Relaxed structures: Fm-3m Xe(100) on F-43m Li2AgSb(100)

5 cells of Xe(100) on 4 of Li2AgSb(100), with [031] along [01-1]; the film is strained by −3.8% and −3.8% in the plane and +4.6% along its normal. The learned potential PET-MAD placed the film on the substrate, for up to three pairs of terminations. DFT then relaxed up to 6 Å on each side of the interface, with the rest of the substrate held and the rest of the film rigid, and the same atoms of each slab alone.

The interface (Ag28Li56Sb28Xe30), relaxed in r2SCAN+rVV10:
142
Lattice="0 9.3098 0 -9.3098 0 0 0 0 56" pbc="T T F"
Li -2.327 2.336 7.224
Li -6.982 6.991 7.224
Ag -4.658 0.013 7.763
Ag -0.003 4.668 7.763
Sb -9.264 2.131 8.522
Sb -4.701 2.546 8.527
Sb -4.609 6.786 8.522
Sb -0.046 7.2 8.527
Li -7.197 0.167 8.766
Li -6.772 4.491 8.759
Li -2.543 4.822 8.766
Li -2.117 9.146 8.759
Ag -2.326 2.329 10.182
Ag -6.981 6.984 10.182
Li -4.652 0.007 10.332
Li -9.307 4.662 10.332
Li -0.001 0.008 10.438
Ag -6.984 2.331 10.385
Li -4.656 4.663 10.438
Ag -2.329 6.985 10.385
Li -4.611 2.313 11.929
Li -0.036 2.348 11.929
Li -9.266 6.968 11.929
Li -4.691 7.003 11.929
Sb -2.335 0.025 11.956
Sb -2.322 4.635 11.954
Sb -6.99 4.68 11.956
Sb -6.977 9.29 11.954
Ag -4.655 0 13.569
Ag 0 0 13.569
Li -6.982 2.327 13.569
Li -2.327 2.327 13.569
Ag -4.655 4.655 13.569
Ag 0 4.655 13.569
Li -6.982 6.982 13.569
Li -2.327 6.982 13.569
Li -6.982 0 15.214
Li -2.327 0 15.214
Sb -4.655 2.327 15.214
Sb 0 2.327 15.214
Li -6.982 4.655 15.214
Li -2.327 4.655 15.214
Sb -4.655 6.982 15.214
Sb 0 6.982 15.214
Li -4.655 0 16.86
Li 0 0 16.86
Ag -6.982 2.327 16.86
Ag -2.327 2.327 16.86
Li -4.655 4.655 16.86
Li 0 4.655 16.86
Ag -6.982 6.982 16.86
Ag -2.327 6.982 16.86
Sb -6.982 0 18.506
Sb -2.327 0 18.506
Li -4.655 2.327 18.506
Li 0 2.327 18.506
Sb -6.982 4.655 18.506
Sb -2.327 4.655 18.506
Li -4.655 6.982 18.506
Li 0 6.982 18.506
Ag -4.655 0 20.152
Ag 0 0 20.152
Li -6.982 2.327 20.152
Li -2.327 2.327 20.152
Ag -4.655 4.655 20.152
Ag 0 4.655 20.152
Li -6.982 6.982 20.152
Li -2.327 6.982 20.152
Li -6.982 0 21.797
Li -2.327 0 21.797
Sb -4.655 2.327 21.797
Sb 0 2.327 21.797
Li -6.982 4.655 21.797
Li -2.327 4.655 21.797
Sb -4.655 6.982 21.797
Sb 0 6.982 21.797
Li -4.655 0 23.443
Li 0 0 23.443
Ag -6.982 2.327 23.443
Ag -2.327 2.327 23.443
Li -4.655 4.655 23.443
Li 0 4.655 23.443
Ag -6.982 6.982 23.443
Ag -2.327 6.982 23.443
Sb -2.355 0.01 25.085
Li -4.616 2.29 25.117
Li -0.046 2.36 25.106
Sb -2.304 4.644 25.089
Sb -7.005 4.666 25.092
Li -9.266 6.916 25.114
Li -4.685 7.045 25.101
Sb -6.952 9.293 25.093
Li -6.987 2.32 26.586
Ag -4.654 4.683 26.645
Li -2.328 6.989 26.597
Ag -0.002 9.286 26.631
Li -2.334 2.317 26.757
Ag -0.004 4.625 26.831
Li -6.961 6.981 26.763
Ag -4.644 0.01 26.852
Li -7.163 0.21 28.305
Li -6.816 4.435 28.295
Li -2.519 4.874 28.307
Li -2.101 9.068 28.349
Sb -9.138 2.254 28.492
Sb -4.843 2.392 28.491
Sb -4.449 6.969 28.53
Sb -0.171 6.978 28.501
Ag -2.337 2.318 29.39
Ag -6.967 6.981 29.39
Li -0.017 4.606 29.846
Li -4.638 0.039 29.854
Xe -3.563 4.603 32.431
Xe -1.734 8.45 32.413
Xe -5.513 0.864 32.666
Xe -9.139 2.829 32.802
Xe -7.291 6.479 32.789
Xe -2.657 1.836 35.806
Xe -6.345 3.69 35.824
Xe -0.819 5.568 35.814
Xe -4.478 7.424 35.766
Xe -8.26 9.271 35.8
Xe -5.437 0.904 38.967
Xe -9.161 2.766 38.967
Xe -3.575 4.628 38.967
Xe -7.299 6.49 38.967
Xe -1.713 8.352 38.967
Xe -2.644 1.835 42.17
Xe -6.368 3.697 42.17
Xe -0.782 5.559 42.17
Xe -4.506 7.421 42.17
Xe -8.23 9.283 42.17
Xe -5.433 0.89 45.423
Xe -9.157 2.752 45.423
Xe -3.571 4.614 45.423
Xe -7.295 6.476 45.423
Xe -1.709 8.338 45.423
Xe -2.635 1.829 48.714
Xe -6.359 3.692 48.714
Xe -0.773 5.553 48.714
Xe -4.497 7.415 48.714
Xe -8.22 9.277 48.714

The strained slab of Fm-3m Xe(100) alone (Xe30), relaxed in r2SCAN+rVV10:
30
Lattice="0 9.3098 0 -9.3098 0 0 0 0 30.24" pbc="T T F"
Xe -5.437 0.91 6.985
Xe -9.163 2.764 6.999
Xe -3.572 4.631 6.988
Xe -7.298 6.492 6.98
Xe -1.714 8.352 6.992
Xe -2.644 1.844 10.266
Xe -6.368 3.704 10.258
Xe -0.779 5.566 10.263
Xe -4.503 7.427 10.26
Xe -8.225 9.288 10.263
Xe -5.424 0.918 13.513
Xe -9.148 2.78 13.513
Xe -3.562 4.642 13.513
Xe -7.286 6.504 13.513
Xe -1.7 8.366 13.513
Xe -2.631 1.849 16.716
Xe -6.355 3.711 16.716
Xe -0.769 5.573 16.716
Xe -4.493 7.435 16.716
Xe -8.217 9.297 16.716
Xe -5.42 0.904 19.969
Xe -9.143 2.766 19.969
Xe -3.558 4.628 19.969
Xe -7.282 6.49 19.969
Xe -1.696 8.352 19.969
Xe -2.621 1.844 23.26
Xe -6.345 3.706 23.26
Xe -0.759 5.568 23.26
Xe -4.483 7.43 23.26
Xe -8.207 9.291 23.26
